Relaxed structures: Pm-3m PbTiO3(100) on R-3c LaAlO3(01-12)

2 cells of PbTiO3(100) on 1 of LaAlO3(01-12), with [01-1] along [01-1-1]; the film is strained by −3.7% and −3.9% in the plane and +3.5% along its normal. The learned potential PET-MAD placed the film on the substrate, for up to three pairs of terminations. DFT then relaxed up to 6 Å on each side of the interface, with the rest of the substrate held and the rest of the film rigid, and the same atoms of each slab alone.

The interface (10 Al, 10 La, 60 O, 10 Pb and 10 Ti atoms), relaxed in r2SCAN+rVV10:
100
Lattice="5.3394 0 0 0 5.3496 0 0 0 53.76" pbc="T T F"
O 5.307 0.325 7.291
La 5.307 2.429 7.563
O 1.272 3.896 9.084
O 3.967 3.921 9.074
Al 5.299 5.266 9.083
O 1.316 1.389 9.324
O 3.975 1.41 9.327
Al 2.634 2.71 9.408
La 2.624 0.03 11.023
La 5.296 2.684 11.148
O 5.309 5.194 11.055
O 2.642 2.849 11.176
O 3.899 1.262 12.896
O 1.229 1.413 12.896
Al 5.309 0 13.002
Al 2.639 2.675 13.002
O 4.049 3.937 13.109
O 1.38 4.087 13.109
La 2.644 0 14.892
O 5.314 0.15 14.892
O 2.644 2.524 14.892
La 5.314 2.675 14.892
O 1.239 3.937 16.675
O 3.909 4.087 16.675
Al 5.319 0 16.782
Al 2.649 2.675 16.782
O 1.39 1.262 16.888
O 4.06 1.413 16.888
La 2.654 0 18.671
La 5.324 2.675 18.671
O 2.654 2.825 18.671
O 5.324 5.199 18.671
O 3.919 1.262 20.454
O 1.249 1.413 20.454
Al 2.661 2.681 20.536
Al 5.328 5.348 20.561
O 4.07 3.944 20.655
O 1.401 4.098 20.672
O 2.665 2.544 22.385
La 0 2.676 22.424
O 5.324 0.119 22.486
La 2.668 5.341 22.538
Al 2.667 2.664 24.16
O 1.305 3.933 24.287
O 3.982 3.98 24.276
Al 5.335 0.013 24.374
O 1.346 1.395 24.414
O 4.033 1.446 24.434
La 0.002 2.664 26.091
O 5.335 5.273 26.211
Ti 0.001 5.318 27.98
O 3.875 1.216 28.149
O 1.196 1.513 28.051
O 4.137 3.777 28.09
O 1.467 4.07 28.173
Ti 2.67 2.638 28.457
Pb 0 2.634 30.222
Pb 2.668 5.31 30.202
O 2.667 2.625 30.291
O 0.009 5.33 30.309
Ti 0.004 5.314 32.238
O 1.584 1.072 32.306
O 4.239 1.545 32.316
O 1.11 3.734 32.311
O 3.766 4.204 32.294
Ti 2.673 2.638 32.418
Pb 0.005 2.639 34.353
O 2.674 2.639 34.353
O 0.005 5.314 34.353
Pb 2.674 5.314 34.353
O 1.339 1.302 36.387
O 4.009 1.302 36.387
Ti 2.674 2.639 36.387
O 1.339 3.976 36.387
O 4.009 3.976 36.387
Ti 0.005 5.314 36.387
Pb 0.005 2.639 38.42
O 2.674 2.639 38.42
O 0.005 5.314 38.42
Pb 2.674 5.314 38.42
O 1.339 1.302 40.454
O 4.009 1.302 40.454
Ti 2.674 2.639 40.454
O 1.339 3.976 40.454
O 4.009 3.976 40.454
Ti 0.005 5.314 40.454
Pb 2.785 0.019 42.451
O 2.626 2.615 42.47
Pb 0.116 2.694 42.451
O 5.296 5.289 42.47
O 1.304 1.299 44.493
O 3.974 3.974 44.493
Ti 0.059 0.012 44.555
O 3.91 1.21 44.562
Ti 2.729 2.686 44.555
O 1.24 3.884 44.562
Pb 2.93 0.198 46.51
O 2.603 2.572 46.484
Pb 0.26 2.873 46.51
O 5.273 5.247 46.484

The strained slab of Pm-3m PbTiO3(100) alone (30 O, 10 Pb and 10 Ti atoms), relaxed in r2SCAN+rVV10:
50
Lattice="5.3394 0 0 0 5.3496 0 0 0 32" pbc="T T F"
O 3.902 1.19 6.866
O 1.235 1.393 6.866
O 4.108 3.864 6.863
O 1.436 4.069 6.868
Ti 2.667 2.633 7.035
Ti 5.336 5.307 7.035
Pb 5.336 2.625 8.78
Pb 2.668 5.302 8.781
O 2.672 2.637 8.916
O 5.337 5.313 8.916
O 1.538 1.097 10.967
O 4.208 1.506 10.968
Ti 2.672 2.632 11.002
O 1.129 3.771 10.967
O 3.797 4.182 10.968
Ti 0.001 5.305 11.002
O 2.669 2.637 12.981
Pb 5.339 2.637 12.981
Pb 2.669 5.312 12.981
O 5.339 5.312 12.981
O 1.334 1.3 15.015
O 4.004 1.3 15.015
Ti 2.669 2.637 15.015
O 1.334 3.974 15.015
O 4.004 3.974 15.015
Ti 5.339 5.312 15.015
O 2.669 2.637 17.048
Pb 5.339 2.637 17.048
Pb 2.669 5.312 17.048
O 5.339 5.312 17.048
O 1.334 1.3 19.082
O 4.004 1.3 19.082
Ti 2.669 2.637 19.082
O 1.334 3.974 19.082
O 4.004 3.974 19.082
Ti 5.339 5.312 19.082
Pb 2.78 0.017 21.079
O 2.621 2.612 21.098
Pb 0.11 2.692 21.079
O 5.291 5.287 21.098
O 1.299 1.297 23.121
O 3.968 3.972 23.121
Ti 0.054 0.01 23.183
O 3.905 1.208 23.191
Ti 2.724 2.684 23.183
O 1.235 3.882 23.191
Pb 2.924 0.196 25.138
O 2.598 2.57 25.112
Pb 0.255 2.871 25.138
O 5.268 5.245 25.112

The interface (10 Al, 10 La, 60 O, 10 Pb and 10 Ti atoms), relaxed in r2SCAN+rVV10:
100
Lattice="5.3394 0 0 0 5.3496 0 0 0 53.76" pbc="T T F"
O 5.307 0.325 7.066
La 5.307 2.429 7.338
O 3.967 3.921 8.849
O 1.272 3.896 8.859
Al 5.299 5.266 8.858
O 1.316 1.389 9.1
O 3.975 1.41 9.102
Al 2.634 2.71 9.183
La 2.624 0.03 10.798
O 5.309 5.194 10.83
La 5.296 2.684 10.923
O 2.642 2.849 10.951
O 3.899 1.262 12.671
O 1.229 1.413 12.671
Al 5.309 0 12.778
Al 2.639 2.675 12.778
O 4.049 3.937 12.884
O 1.38 4.087 12.884
La 2.644 0 14.667
O 5.314 0.15 14.667
O 2.644 2.524 14.667
La 5.314 2.675 14.667
O 1.239 3.937 16.45
O 3.909 4.087 16.45
Al 5.319 0 16.557
Al 2.649 2.675 16.557
O 1.39 1.262 16.663
O 4.06 1.413 16.663
La 2.654 0 18.446
La 5.324 2.675 18.446
O 2.654 2.825 18.446
O 5.324 5.199 18.446
O 3.919 1.262 20.229
O 1.249 1.413 20.229
Al 5.329 0.006 20.349
Al 2.66 2.675 20.316
O 4.067 3.948 20.449
O 1.398 4.095 20.459
O 2.66 2.508 22.164
La 0.005 2.68 22.198
O 5.334 0.158 22.285
La 2.673 5.337 22.321
Al 2.676 2.659 23.935
O 1.334 3.955 24.022
O 3.99 3.973 24.014
Al 5.334 0.052 24.221
O 4.028 1.454 24.247
O 1.339 1.434 24.261
La 0.024 2.808 25.799
O 5.326 5.093 26.022
Pb 0.18 0.16 28.263
O 0.355 3.121 28.361
O 3.115 0.004 28.519
Pb 2.837 3.012 28.488
O 4.071 1.877 30.294
Ti 2.982 0.259 30.379
O 1.447 1.331 30.396
Ti 0.293 2.941 30.438
O 1.999 3.912 30.41
O 4.659 4.522 30.531
O 0.363 2.878 32.44
O 3.024 0.235 32.471
Pb 0.338 0.255 32.501
Pb 2.991 2.927 32.496
Ti 3.023 0.235 34.513
O 1.688 1.572 34.513
O 4.357 1.572 34.513
Ti 0.353 2.909 34.513
O 1.688 4.247 34.513
O 4.357 4.247 34.513
Pb 0.353 0.235 36.546
O 3.023 0.235 36.546
O 0.353 2.909 36.546
Pb 3.023 2.909 36.546
Ti 3.023 0.235 38.58
O 1.688 1.572 38.58
O 4.357 1.572 38.58
Ti 0.353 2.909 38.58
O 1.688 4.247 38.58
O 4.357 4.247 38.58
Pb 0.353 0.235 40.613
O 3.023 0.235 40.613
O 0.353 2.909 40.613
Pb 3.023 2.909 40.613
Ti 3.021 0.254 42.588
O 1.676 1.545 42.619
O 4.37 1.545 42.623
Ti 0.351 2.929 42.588
O 1.7 4.22 42.623
O 4.345 4.22 42.619
O 3.023 0.207 44.666
O 0.354 2.881 44.666
Pb 0.347 0.293 44.778
Pb 3.016 2.968 44.778
Ti 3.021 0.268 46.538
Ti 0.351 2.942 46.538
O 1.68 1.533 46.717
O 4.376 1.533 46.708
O 1.706 4.208 46.708
O 4.349 4.208 46.717

The strained slab of Pm-3m PbTiO3(100) alone (30 O, 10 Pb and 10 Ti atoms), relaxed in r2SCAN+rVV10:
50
Lattice="5.3394 0 0 0 5.3496 0 0 0 32" pbc="T T F"
Pb 0.318 0.024 6.846
Pb 3.102 2.699 6.846
O 3.302 0.305 6.938
O 0.119 2.98 6.938
O 1.402 1.268 8.726
O 2.02 3.942 8.726
Ti 3.067 0.18 8.822
Ti 0.354 2.853 8.822
O 4.03 1.92 8.913
O 4.731 4.596 8.913
Pb 0.384 0.22 10.947
O 3.013 0.238 10.889
O 0.411 2.917 10.889
Pb 3.028 2.898 10.947
Ti 3.045 0.241 12.948
O 1.71 1.578 12.948
O 4.38 1.578 12.948
Ti 0.375 2.916 12.948
O 1.71 4.253 12.948
O 4.38 4.253 12.948
Pb 0.375 0.241 14.981
O 3.045 0.241 14.981
O 0.375 2.916 14.981
Pb 3.045 2.916 14.981
Ti 3.045 0.241 17.015
O 1.71 1.578 17.015
O 4.38 1.578 17.015
Ti 0.375 2.916 17.015
O 1.71 4.253 17.015
O 4.38 4.253 17.015
Pb 0.375 0.241 19.049
O 3.045 0.241 19.049
O 0.375 2.916 19.049
Pb 3.045 2.916 19.049
Ti 3.043 0.26 21.024
Ti 0.374 2.935 21.024
O 1.698 1.552 21.054
O 4.392 1.551 21.058
O 1.723 4.226 21.058
O 4.368 4.226 21.054
O 3.046 0.213 23.101
O 0.376 2.888 23.101
Pb 0.369 0.299 23.213
Pb 3.039 2.974 23.213
Ti 3.043 0.274 24.973
Ti 0.373 2.948 24.973
O 4.399 1.539 25.144
O 1.729 4.214 25.144
O 1.702 1.54 25.152
O 4.372 4.214 25.152
